Relaxed structures: amorphous SiO2/HfO2 with an oxide layer of 50% Ga and 50% Ge

Each slab has the added oxide between SiO2 below and HfO2 above. Learned potentials melted, quenched and relaxed it. DFT then relaxed only its middle, for up to 12 steps.

A slab (Ga4Ge4Hf24O110Si24), relaxed in r2SCAN:
166
Lattice="10.5 0 0 0 10.5 0 0 0 29" pbc="T T F"
O 7.592 0.254 5.367
O 5.003 0.852 5.357
O 8.409 8.034 5.372
O 2.281 0.068 5.643
O 10.147 10.115 5.593
O 7.334 5.437 5.744
O 4.732 4.597 5.807
O 6.743 2.852 5.913
Si 8.635 9.6 5.894
Si 6.46 1.243 6.027
O 3.147 2.494 6.11
O 2.041 4.934 6.081
Si 3.574 0.929 6.156
O 9.927 5.965 6.177
Si 8.407 6.592 6.203
Si 6.264 4.363 6.362
Si 3.355 4.049 6.495
Si 0.918 10.482 6.542
Si 0.693 5.272 6.948
O 0.814 1.424 7.264
O 8.428 9.501 7.504
O 3.861 0.274 7.631
O 6.341 0.931 7.62
O 0.218 3.897 7.613
O 7.872 6.981 7.695
O 0.94 9.397 7.745
O 5.873 8.886 7.811
O 6.105 4.55 7.994
O 3.555 4.084 8.121
O 1.153 6.205 8.176
Si 7.405 8.448 8.199
Si 5.293 10.36 8.272
Si 0.314 2.493 8.354
O 9.287 2.164 8.747
Si 4.897 4.13 9.035
Si 0.713 9.553 9.354
O 1.355 2.619 9.592
Si 0.544 6.594 9.628
O 9.44 6.617 9.692
O 9.708 10.14 9.651
O 5.368 2.775 9.806
O 7.541 8.389 9.822
O 5.303 0.121 9.851
Si 9.125 1.126 10.032
O 1.031 8.1 9.994
O 1.692 0.113 10.081
O 4.603 5.328 10.083
O 7.594 1.241 10.458
Si 5.983 1.445 10.513
Si 8.376 7.306 10.703
Si 1.297 1.524 10.789
O 0.926 5.529 10.8
O 10.198 1.561 11.219
O 7.383 6.138 11.213
Si 4.261 5.713 11.614
O 3.996 7.29 11.838
O 2.266 1.844 12.023
O 9.113 7.939 12.005
O 5.586 1.469 12.055
O 2.982 4.904 12.184
Si 1.492 5.424 12.303
O 5.4 5.057 12.538
Si 6.929 5.508 12.617
O 7.765 4.113 12.85
O 2.419 9.886 12.785
O 1.314 6.959 12.96
Ga 2.985 8.194 13.021
Si 2.54 0.889 13.339
O 0.81 4.5 13.44
Ga 10.03 7.39 13.417
O 9.147 0.265 13.718
Ge 5.573 0.828 13.653
O 7.046 6.531 13.847
O 5.905 9.583 13.785
O 3.943 1.196 14.114
Ge 7.626 3.274 14.365
O 1.451 1.328 14.456
Ga 10.209 1.561 14.473
O 6.791 1.776 14.498
O 9.357 6.168 14.705
O 0 8.677 14.725
O 9.346 3.122 14.844
O 3.195 8.134 14.826
Si 9.283 9.771 14.968
Hf 0.257 4.849 15.285
O 7.961 8.905 15.343
Si 6.291 9.126 15.319
O 7.013 4.341 15.598
Hf 7.518 6.248 15.749
Ga 1.684 8.216 15.699
O 5.936 7.648 15.995
O 9.85 0.326 16.099
O 5.777 10.415 16.128
O 1.048 6.534 16.233
O 0.749 3.608 16.716
O 9.03 5.998 17.429
O 1.383 8.992 17.411
O 6.551 5.624 17.716
O 6.655 2.135 17.793
O 4.041 5.494 17.828
O 9.419 8.897 17.923
O 4.135 9.034 17.861
Hf 0.044 0.091 18.011
Hf 5.555 0.348 18.056
O 4.102 2.063 18.057
Hf 0.178 7.172 18.062
Hf 5.408 7.351 18.144
O 6.604 9.021 18.066
O 9.824 2.038 18.16
Hf 5.433 3.825 18.196
Ge 0.354 3.576 18.436
O 0.885 5.301 18.667
O 1.804 0.464 19.083
Hf 8.078 2.091 19.316
O 1.885 3.218 19.339
Hf 8.058 5.62 19.276
Hf 2.825 9.055 19.264
Hf 2.801 5.488 19.372
O 1.731 7.385 19.396
Hf 8.043 8.997 19.419
Ge 3.003 1.803 19.463
O 7.004 0.376 19.569
O 6.969 3.859 19.551
O 9.508 3.883 19.708
O 6.881 7.212 19.651
O 9.506 0.151 19.79
O 4.181 0.312 19.832
O 4.289 3.912 19.849
O 9.451 7.191 19.812
O 4.168 7.267 19.796
O 3.077 2.023 21.446
O 3.072 9.018 21.446
O 8.325 2.026 21.457
O 3.074 5.527 21.45
O 8.321 5.529 21.463
O 8.32 9.022 21.459
O 5.605 2.022 21.647
O 5.604 5.522 21.644
O 0.352 2.024 21.651
O 0.35 5.524 21.651
O 0.348 9.02 21.655
O 5.601 9.02 21.652
Hf 4.492 0.271 21.929
Hf 9.74 0.272 21.941
Hf 4.49 3.772 21.929
Hf 9.738 3.773 21.944
Hf 4.487 7.27 21.932
Hf 9.734 7.272 21.945
Hf 1.83 2.02 23.035
Hf 7.075 2.021 23.041
Hf 1.825 5.521 23.037
Hf 7.069 5.521 23.044
Hf 1.828 9.018 23.036
Hf 7.073 9.02 23.044
O 3.123 0.268 23.4
O 8.37 0.274 23.412
O 3.123 3.767 23.403
O 8.37 3.769 23.418
O 3.123 7.274 23.41
O 8.37 7.276 23.424
O 0.683 0.272 23.464
O 5.928 0.273 23.463
O 0.682 3.774 23.465
O 5.927 3.774 23.461
O 0.681 7.269 23.468
O 5.926 7.268 23.463

A slab (Ga4Ge4Hf24O110Si24), relaxed in r2SCAN:
166
Lattice="10.5 0 0 0 10.5 0 0 0 29" pbc="T T F"
O 1.678 7.81 5.221
O 2.26 10.498 5.453
O 1.025 2.388 5.663
O 1.518 5.007 5.718
O 9.948 6.637 5.686
O 4.038 8.484 5.872
O 7.526 5.428 5.992
Si 1.042 6.544 6.002
Si 2.509 8.99 5.979
Si 2.102 1.363 6.328
O 3.497 2.172 6.318
O 5.747 3.474 6.393
Si 0.705 3.779 6.438
O 9.637 4.157 6.411
O 5.216 6.1 6.353
O 5.687 0.768 6.478
Si 9.001 5.64 6.54
Si 6.244 4.941 6.839
Si 4.978 2.168 6.933
Si 4.938 7.596 6.881
O 6.199 8.6 7.153
O 2.074 9.091 7.531
O 1.365 6.654 7.601
Si 6.011 10.142 7.62
O 1.629 1.094 7.877
O 0.963 3.523 8.04
O 8.922 6.267 8.032
O 4.189 7.248 8.249
O 7.383 0.137 8.287
O 9.574 1.588 8.336
O 6.573 4.87 8.446
Si 1.471 7.997 8.526
O 4.911 2.234 8.576
O 4.709 10.22 8.645
Si 0.591 2.062 8.68
O 10.448 8.305 8.953
Si 8.236 1.189 9.155
Si 9.476 7.098 9.318
Si 4.623 1.059 9.645
Si 3.747 7.355 9.831
O 7.714 2.476 9.867
O 2.299 8.032 9.869
Si 6.8 4.848 10.069
O 8.359 7.946 10.124
O 0.694 2.155 10.272
O 8.493 0.107 10.392
O 10.348 6.224 10.384
O 8.351 4.795 10.462
O 6.278 6.303 10.504
O 3.451 1.672 10.59
O 5.858 0.958 10.689
O 3.499 6.029 10.746
O 4.718 8.302 10.695
O 6.124 3.704 11.085
Si 8.191 9.179 11.145
Si 6.766 2.203 11.186
Si 9.51 5.326 11.449
Si 5.813 7.453 11.535
Si 0.55 2.604 11.817
O 6.856 8.614 11.926
Si 3.494 2.491 12.037
O 10.411 4.081 11.958
O 3.883 4.056 12.186
Si 3.751 5.65 12.33
O 7.581 1.641 12.482
O 1.968 2.469 12.545
O 9.033 9.62 12.479
O 10.168 1.532 12.605
O 8.866 6.224 12.626
O 5.108 6.577 12.74
Si 8.874 0.695 12.922
O 4.561 1.7 12.95
O 2.688 6.001 13.503
O 8.748 0.49 14.552
Hf 8.806 6.766 14.559
Ga 4.815 2.157 14.666
O 6.606 9.004 14.736
O 9.871 5.202 14.949
Ga 2.998 6.364 15.245
O 9.797 8.216 15.22
Ge 7.155 0.042 15.319
O 3.906 3.62 15.261
O 3.618 8.185 15.324
O 6.358 1.545 15.386
O 1.082 10.346 15.484
O 3.568 1.231 15.771
Ga 9.927 9.852 15.947
O 1.176 3.194 15.979
Hf 2.845 9.893 16.034
O 7.481 6.629 16.088
Hf 5.668 7.779 16.096
O 4.569 6.026 16.163
Ge 0.326 4.68 16.264
Ge 2.844 2.811 16.445
O 1.6 5.927 16.579
O 8.127 10.217 16.784
O 5.411 9.406 17.186
O 9.674 4.622 17.627
O 3.361 3.94 17.803
O 2.413 9.398 17.813
O 2.404 1.687 17.979
O 10.251 10.134 18.005
O 10.135 2.102 18.087
Hf 4.712 5.523 18.139
O 6.485 4.437 18.197
Hf 8.053 6.179 18.215
O 5.988 7.131 18.15
O 10.017 7.071 18.169
Hf 8.458 0.986 18.428
O 6.484 0.993 18.632
Ga 1.293 6.366 18.57
Ge 0.959 0.994 18.724
O 3.201 6.842 18.71
Hf 6.308 9.38 18.985
O 7.981 7.97 19.196
Hf 9.944 3.678 19.508
Hf 9.9 8.663 19.495
Hf 2.85 8.674 19.555
O 8.219 2.551 19.725
Hf 6.218 3.016 19.651
Hf 2.934 3.143 19.66
O 1.211 4.87 19.724
O 8.466 5.173 19.935
O 4.631 9.621 19.931
O 8.373 10.229 19.933
O 4.515 2.076 19.959
O 1.067 2.31 20.045
O 4.6 4.681 20.013
O 1.121 7.665 19.964
O 1.247 10.211 19.974
O 2.929 3.751 21.642
O 6.431 3.751 21.644
O 9.931 3.752 21.646
O 2.931 9.001 21.631
O 6.428 9.003 21.632
O 9.931 9.006 21.63
O 2.93 1.027 21.826
O 6.43 1.027 21.829
O 9.93 1.032 21.827
O 2.931 6.275 21.837
O 6.431 6.275 21.835
O 9.931 6.278 21.826
Hf 1.18 5.16 22.126
Hf 4.68 5.161 22.127
Hf 8.181 5.16 22.128
Hf 1.179 10.412 22.113
Hf 4.679 10.411 22.112
Hf 8.18 10.414 22.112
Hf 2.93 2.493 23.222
Hf 6.43 2.493 23.224
Hf 9.931 2.494 23.226
Hf 2.931 7.749 23.218
Hf 6.432 7.75 23.218
Hf 9.931 7.748 23.213
O 1.18 1.344 23.644
O 4.679 1.344 23.642
O 8.18 1.344 23.646
O 1.181 3.786 23.598
O 4.679 3.786 23.597
O 8.179 3.786 23.6
O 1.176 6.599 23.648
O 8.184 6.6 23.648
O 1.179 9.039 23.584
O 4.678 9.04 23.585
O 8.177 9.039 23.581
O 4.681 6.599 23.651

A slab (Ga4Ge4Hf24O110Si24), relaxed in r2SCAN:
166
Lattice="10.5 0 0 0 10.5 0 0 0 29" pbc="T T F"
O 0.426 2.668 5.223
O 3.056 2.138 5.345
O 5.72 2.302 5.288
O 8.345 2.953 5.375
O 6.562 4.777 5.853
Si 6.883 3.196 5.983
Si 4.426 1.811 6.136
Si 9.728 3.36 6.083
Si 1.737 2.535 6.178
O 10.031 4.957 6.208
O 4.343 6.039 6.178
O 3.531 8.483 6.256
O 1.696 6.511 6.357
O 4.562 0.267 6.512
Si 3.181 6.99 6.758
O 1.871 3.975 6.947
Si 5.746 5.693 6.902
Si 0.891 5.282 7.048
O 1.403 1.349 7.255
O 6.633 6.939 7.39
Si 4.098 9.515 7.379
O 4.299 2.592 7.559
O 6.863 2.815 7.578
O 9.836 2.84 7.638
O 9.449 0.381 8.113
Si 0.095 1.511 8.21
O 5.412 4.876 8.264
O 5.341 8.984 8.268
Si 5.512 3.273 8.378
O 3.284 7.019 8.392
O 7.892 8.933 8.44
O 2.936 9.624 8.53
O 0.522 5.616 8.587
Si 6.588 8.017 8.594
Si 8.516 10.178 9.219
Si 2.733 8.277 9.42
O 7.323 0.63 9.724
O 0.576 1.646 9.747
O 1.151 7.954 9.668
O 5.536 2.625 9.846
Si 0.46 6.488 9.922
O 6.75 7.11 9.916
O 9.404 6.589 10.49
O 9.369 9.641 10.501
Si 6.299 1.443 10.669
O 1.579 5.736 10.811
O 3.452 8.774 10.836
Si 7.812 6.416 10.928
O 5.215 0.363 11.242
O 2.646 0.831 11.221
Si 1.215 1.592 11.238
O 7.503 4.869 11.243
Si 3.757 10.213 11.623
O 7.229 2.207 11.76
O 1.263 3.107 11.785
Si 9.954 9.758 11.991
O 0.241 0.641 12.167
Ge 1.655 4.751 12.23
O 7.411 7.318 12.248
Si 7.059 3.728 12.361
O 0.364 8.442 12.427
O 5.513 3.864 12.691
O 8.641 9.628 13.012
O 3.081 5.039 13.122
O 0.403 5.694 13.064
O 3.763 9.996 13.241
Si 8 8.169 13.435
Si 0.198 7.202 13.479
O 8.046 3.968 13.624
Ga 4.144 3.695 13.814
O 9.189 7.303 14.059
O 2.807 2.503 14.243
O 0.12 3.374 14.525
O 8.631 1.424 14.598
O 3.518 7.835 14.689
O 7.074 8.668 14.676
Si 3.622 9.459 14.774
Ge 8.923 3.113 14.869
O 0.956 7.515 14.922
Ga 7.966 10.386 15.173
Ge 1.642 3.174 15.337
O 5 3.569 15.455
O 2.373 10.06 15.633
O 4.956 9.668 15.736
O 2.146 4.854 15.829
Hf 2.721 6.676 16.066
Ga 5.886 8.118 16.085
Ge 10.252 7.895 16.22
O 9.371 9.43 16.151
O 8.619 3.842 16.429
O 5.025 6.555 16.46
O 9.118 6.65 16.523
O 1.491 2.105 16.704
O 7.229 0.367 16.781
Si 4.841 2.926 16.874
O 4.301 1.428 17.217
Hf 2.08 0.349 17.437
O 1.059 7.483 17.402
O 6.212 3.332 17.725
Hf 8.899 5.216 17.811
O 6.671 8.593 17.785
O 3.801 3.822 17.862
Hf 8.873 0.044 18.063
O 3.242 6.394 18.111
O 3.65 9.547 18.115
O 0.388 9.876 18.107
O 0.325 4.573 18.228
Hf 5.579 10.497 18.189
Hf 5.171 5.437 18.255
O 9.693 1.759 18.353
O 7.098 5.875 18.416
Ga 1.732 5.565 18.838
O 7.34 0.858 19.137
O 1.924 1.648 19.252
O 9.196 6.908 19.274
Hf 0.237 2.927 19.449
Hf 7.187 7.682 19.514
Hf 0.254 8.289 19.492
Hf 3.583 2.69 19.601
Hf 6.926 2.73 19.552
Hf 3.552 8.146 19.573
O 5.135 1.505 19.669
O 5.228 6.848 19.685
O 8.755 3.844 19.811
O 8.852 9.349 19.819
O 2.019 4.14 20.034
O 5.32 4.112 20.024
O 1.723 6.946 19.99
O 5.433 9.323 19.971
O 1.941 9.397 20.094
O 0.113 2.956 21.649
O 3.615 2.956 21.646
O 7.122 2.954 21.65
O 0.112 8.207 21.639
O 3.614 8.208 21.64
O 7.118 8.203 21.641
O 0.112 0.234 21.833
O 3.616 0.234 21.835
O 7.115 0.231 21.831
O 0.11 5.481 21.841
O 3.612 5.481 21.843
O 7.115 5.48 21.842
Hf 1.86 4.367 22.132
Hf 5.363 4.369 22.133
Hf 8.863 4.363 22.136
Hf 1.862 9.62 22.119
Hf 5.364 9.617 22.123
Hf 8.864 9.614 22.119
Hf 0.112 1.699 23.229
Hf 3.615 1.703 23.228
Hf 7.116 1.696 23.229
Hf 0.111 6.955 23.225
Hf 3.611 6.956 23.226
Hf 7.114 6.953 23.228
O 8.862 0.548 23.649
O 1.863 0.553 23.648
O 1.865 2.994 23.603
O 5.362 2.995 23.603
O 8.864 2.991 23.611
O 1.86 8.247 23.592
O 5.359 8.249 23.598
O 8.863 8.246 23.597
O 5.368 0.552 23.651
O 1.86 5.806 23.656
O 5.363 5.808 23.655
O 8.861 5.804 23.659

A slab (Ga4Ge4Hf24O110Si24), relaxed in r2SCAN:
166
Lattice="10.5 0 0 0 10.5 0 0 0 29" pbc="T T F"
O 8.34 2.939 5.204
O 9.342 5.638 5.443
O 2.795 9.296 5.634
O 4.373 0.968 5.792
O 0.444 3.66 5.802
O 0.24 7.899 5.767
Si 9.357 4.074 5.89
O 2.63 5.498 5.908
O 7.881 7.636 6.164
O 5.598 9.187 6.214
O 5.832 3.13 6.332
Si 9.432 7.019 6.311
Si 4.148 9.952 6.339
O 2.979 3.093 6.409
Si 1.805 4.212 6.534
O 5.072 6.774 6.501
Si 1.552 8.604 6.507
Si 4.413 2.364 6.64
Si 7.42 2.819 6.612
Si 6.339 7.835 6.778
Si 3.541 6.37 6.956
O 8.438 3.956 7.288
O 2.469 7.542 7.371
O 0.802 9.751 7.37
O 7.462 1.465 7.545
O 9.897 6.681 7.851
O 3.784 10.035 7.932
O 1.189 4.68 7.99
O 4.423 2.023 8.228
O 3.766 5.393 8.231
O 6.7 7.83 8.356
Si 0.62 0.262 8.609
O 9.77 1.144 8.596
O 1.883 1.278 8.61
Si 3.447 0.871 8.793
Si 0.252 5.694 8.851
Si 8.202 1.289 9
O 9.826 4.697 9.701
Si 4.499 5.07 9.688
O 7.996 2.683 9.812
O 5.643 3.885 9.783
O 7.655 0.082 9.888
O 0.922 6.736 9.944
Si 6.301 7.657 9.916
O 0.626 9.923 9.969
O 5.293 6.409 10.078
O 3.69 0.604 10.336
O 5.523 8.883 10.624
Si 6.918 3.505 10.713
O 7.699 7.391 10.726
O 1.325 3.205 10.88
O 3.466 4.656 10.869
Ge 10.078 3.641 11.121
O 7.599 4.841 11.291
Si 0.59 7.081 11.501
Si 0.418 10.099 11.556
Ga 7.948 0.05 11.655
Si 2.579 3.632 11.79
Si 8.159 6.269 11.831
Si 3.255 0.745 11.877
O 9.639 0.472 12.018
O 6.736 2.506 12.031
O 9.797 6.186 11.953
O 0.164 8.567 11.986
O 1.735 0.272 12.194
Si 5.38 9.155 12.229
O 3.409 2.312 12.268
O 1.922 6.778 12.355
O 4.219 10.212 12.632
O 6.779 9.821 12.712
O 5.128 7.787 12.979
O 2.033 4.364 13.151
O 7.549 6.503 13.284
Si 6.561 2.901 13.657
Si 2.251 5.893 13.667
O 5.757 4.293 13.778
Hf 5.627 6.279 14.106
O 5.822 1.557 14.22
O 3.665 6.046 14.336
O 8.012 3.101 14.423
O 1.163 6.424 14.824
O 8.092 10.43 14.9
Ge 6.473 0.393 15.352
O 7.009 6.865 15.691
Ga 9.034 2.969 15.858
O 5.585 9.482 15.906
Ga 9.565 10.364 15.853
O 10.278 1.561 16.038
Ge 1.472 7.631 16.018
O 0.003 8.748 16.11
O 9.618 4.885 16.333
O 5.477 6.566 16.267
O 2.87 8.534 16.353
Ge 8.183 5.853 16.602
O 6.457 1.494 16.749
O 7.114 4.806 17.538
Hf 4.689 8.638 17.465
O 8.821 2.837 17.711
O 0.93 6.862 17.651
O 3.696 0.051 17.811
O 3.685 6.657 17.837
O 8.77 7.079 17.76
O 8.966 10.317 17.786
O 1.061 3.436 17.862
O 4.256 3.424 18.039
Ga 0.173 5.068 18.143
O 0.928 10.356 18.063
Hf 5.105 1.447 18.178
Hf 0.009 1.677 18.2
Hf 5.157 5.346 18.254
Hf 10.262 8.658 18.27
O 6.039 7.312 18.642
O 6.044 9.982 18.649
Hf 7.829 3.49 19.347
Hf 7.727 0.07 19.383
Hf 2.607 3.42 19.38
Hf 2.486 6.911 19.434
Hf 2.479 10.364 19.418
O 6.639 1.874 19.479
Hf 7.677 6.736 19.483
O 1.461 1.72 19.646
O 9.217 5.121 19.58
O 1.416 5.174 19.587
O 1.183 8.517 19.686
O 3.757 8.644 19.728
O 8.806 8.644 19.815
O 3.897 1.601 19.918
O 9.197 1.662 19.864
O 6.55 5.03 19.86
O 3.894 5.205 19.913
O 2.741 3.403 21.523
O 7.993 3.403 21.513
O 2.743 6.902 21.524
O 7.994 6.902 21.513
O 2.741 10.405 21.524
O 7.992 10.404 21.514
O 0.02 3.4 21.713
O 5.267 3.398 21.718
O 0.021 6.9 21.711
O 5.268 6.897 21.716
O 0.019 10.398 21.715
O 5.267 10.398 21.718
Hf 4.154 1.649 22.01
Hf 9.406 1.649 21.998
Hf 4.154 5.148 22.009
Hf 9.406 5.149 21.998
Hf 4.156 8.648 22.008
Hf 9.407 8.648 21.997
Hf 1.489 3.398 23.106
Hf 6.743 3.397 23.1
Hf 1.489 6.898 23.105
Hf 6.743 6.897 23.099
Hf 1.489 10.398 23.106
Hf 6.743 10.397 23.1
O 0.343 1.649 23.526
O 5.597 1.648 23.531
O 2.784 1.652 23.482
O 8.036 1.651 23.47
O 0.342 5.15 23.527
O 2.784 5.149 23.481
O 5.596 5.148 23.531
O 8.036 5.15 23.468
O 0.342 8.647 23.528
O 5.596 8.647 23.531
O 8.035 8.65 23.468
O 2.784 8.651 23.48

A slab (Ga4Ge4Hf24O110Si24), relaxed in r2SCAN:
166
Lattice="10.5 0 0 0 10.5 0 0 0 29" pbc="T T F"
O 6.88 1.986 5.315
O 9.453 3.037 5.304
O 0.9 5.006 5.408
O 8.8 5.603 5.529
O 7.811 8.13 5.55
O 8.746 0.333 5.688
O 3.539 5.602 5.706
O 6.226 5.941 5.808
Si 8.409 1.913 5.891
Si 9.922 4.499 5.924
O 1.839 7.519 5.918
O 4.389 0.881 5.967
O 4.967 3.49 6.013
Si 5.539 1.998 6.237
Si 2.026 5.938 6.172
Si 7.684 6.596 6.151
O 10.185 8.838 6.237
O 2.057 10.131 6.219
Si 4.941 5.082 6.324
Si 8.664 9.329 6.298
Si 1.22 8.806 6.661
Si 3.386 0.126 7.008
O 8.416 2.32 7.462
O 10.035 4.465 7.553
O 3.985 9.291 7.694
O 5.978 1.661 7.783
O 1.813 5.718 7.772
O 7.998 6.759 7.766
O 8.048 9.364 7.818
O 4.933 5.23 7.928
O 3.024 1.074 8.252
O 1.264 8.725 8.283
O 1.68 3.224 8.35
Si 0.859 4.606 8.467
O 5.887 7.891 8.477
Si 7.259 2.281 8.577
Si 7.469 8.053 8.617
Si 4.512 8.521 8.995
Si 2.812 2.388 9.131
O 6.746 3.706 9.16
Si 5.255 4.354 9.24
O 4.182 3.161 9.331
O 9.786 9.888 9.632
Si 0.648 9.008 9.719
O 7.97 1.452 9.765
O 0.355 4.995 9.946
O 3.722 7.416 9.866
O 4.846 9.682 10.117
O 7.8 8.073 10.197
O 0.537 7.579 10.422
Si 9.04 0.531 10.531
O 5.066 5.276 10.53
O 2.287 2.049 10.632
O 1.625 9.999 10.552
Si 0.875 6.102 11.011
Si 3.933 6.302 11.08
O 10.288 1.34 11.223
O 2.43 5.723 11.19
Si 1.353 0.924 11.272
Si 7.725 8.735 11.69
Si 4.85 9.678 11.734
O 8.167 10.293 11.656
O 6.163 8.777 12.217
O 4.941 0.677 12.29
O 3.46 9.035 12.322
O 0.125 6.076 12.44
O 4.398 6.661 12.556
O 8.834 8.024 12.589
O 1.935 0.616 12.793
O 0.869 8.503 13.118
Si 2.169 9.456 13.205
Si 10.129 7.372 13.308
Ga 3.919 1.613 13.389
O 4.086 3.373 13.592
Ga 5.378 6.942 13.991
O 7.098 6.898 14.239
O 2.623 9.662 14.703
O 9.785 6.884 14.805
O 4.271 1.367 15.234
O 6.772 3.422 15.331
Hf 4.747 3.499 15.432
O 4.838 5.579 15.362
O 4.681 8.196 15.431
O 0.503 1.946 15.562
Ga 8.149 6.84 15.664
O 0.266 9.065 15.825
O 8.096 0.109 16.018
Hf 10.067 0.275 16.207
Hf 3.744 10.131 16.212
O 2.9 3.719 16.531
O 2.574 6.471 16.55
Ge 4.288 6.833 16.473
Ge 1.654 2.495 16.733
Ga 1.282 7.888 16.75
Ge 7.339 3.854 16.919
O 7.62 5.623 17.048
O 7.595 8.029 17.105
O 2.376 0.969 17.215
Ge 7.219 9.738 17.222
O 5.472 10.056 17.402
O 2.576 9.045 17.465
O 5.715 3.505 17.638
O 0.3 6.618 17.67
O 8.618 3.15 17.811
O 0.817 3.401 18.025
O 5.075 6.857 18.034
O 10.439 0.107 18.098
Hf 2.039 5.114 18.209
O 7.547 10.355 18.831
Hf 7.41 6.749 18.959
Hf 2.191 0.014 19.158
O 2.361 6.853 19.241
O 3.912 1.196 19.261
O 3.532 4.462 19.268
Hf 9.768 3.499 19.483
O 8.885 5.487 19.521
O 8.855 8.129 19.512
Hf 5.146 3.415 19.574
Hf 0.036 6.997 19.616
Hf 5.441 10.446 19.586
Hf 4.189 7.261 19.822
O 3.72 9.167 19.817
Hf 9.436 10.405 19.8
O 0.83 5.024 20.002
O 6.18 5.217 20.01
O 6.16 8.33 20.016
O 1.136 1.373 20.116
O 9.019 1.777 20.067
O 0.848 8.92 20.057
O 6.215 1.731 20.165
O 5.01 3.397 21.74
O 10.259 3.393 21.731
O 5.01 6.898 21.738
O 10.258 6.896 21.732
O 5.011 10.4 21.739
O 10.26 10.397 21.735
O 2.29 3.399 21.927
O 7.539 3.4 21.933
O 2.289 6.897 21.931
O 7.539 6.901 21.939
O 2.291 10.396 21.93
O 7.54 10.402 21.934
Hf 1.175 1.647 22.212
Hf 6.425 1.65 22.223
Hf 1.177 5.146 22.213
Hf 6.427 5.15 22.224
Hf 1.177 8.647 22.215
Hf 6.428 8.651 22.221
Hf 3.761 3.397 23.322
Hf 9.015 3.397 23.32
Hf 3.763 6.896 23.323
Hf 9.017 6.897 23.323
Hf 3.763 10.397 23.322
Hf 9.014 10.399 23.322
O 2.618 1.65 23.738
O 5.061 1.647 23.699
O 10.313 1.648 23.692
O 7.869 1.651 23.747
O 2.618 5.147 23.744
O 5.061 5.149 23.698
O 7.871 5.148 23.749
O 10.313 5.145 23.688
O 2.619 8.648 23.745
O 5.061 8.647 23.695
O 10.313 8.643 23.691
O 7.871 8.653 23.749
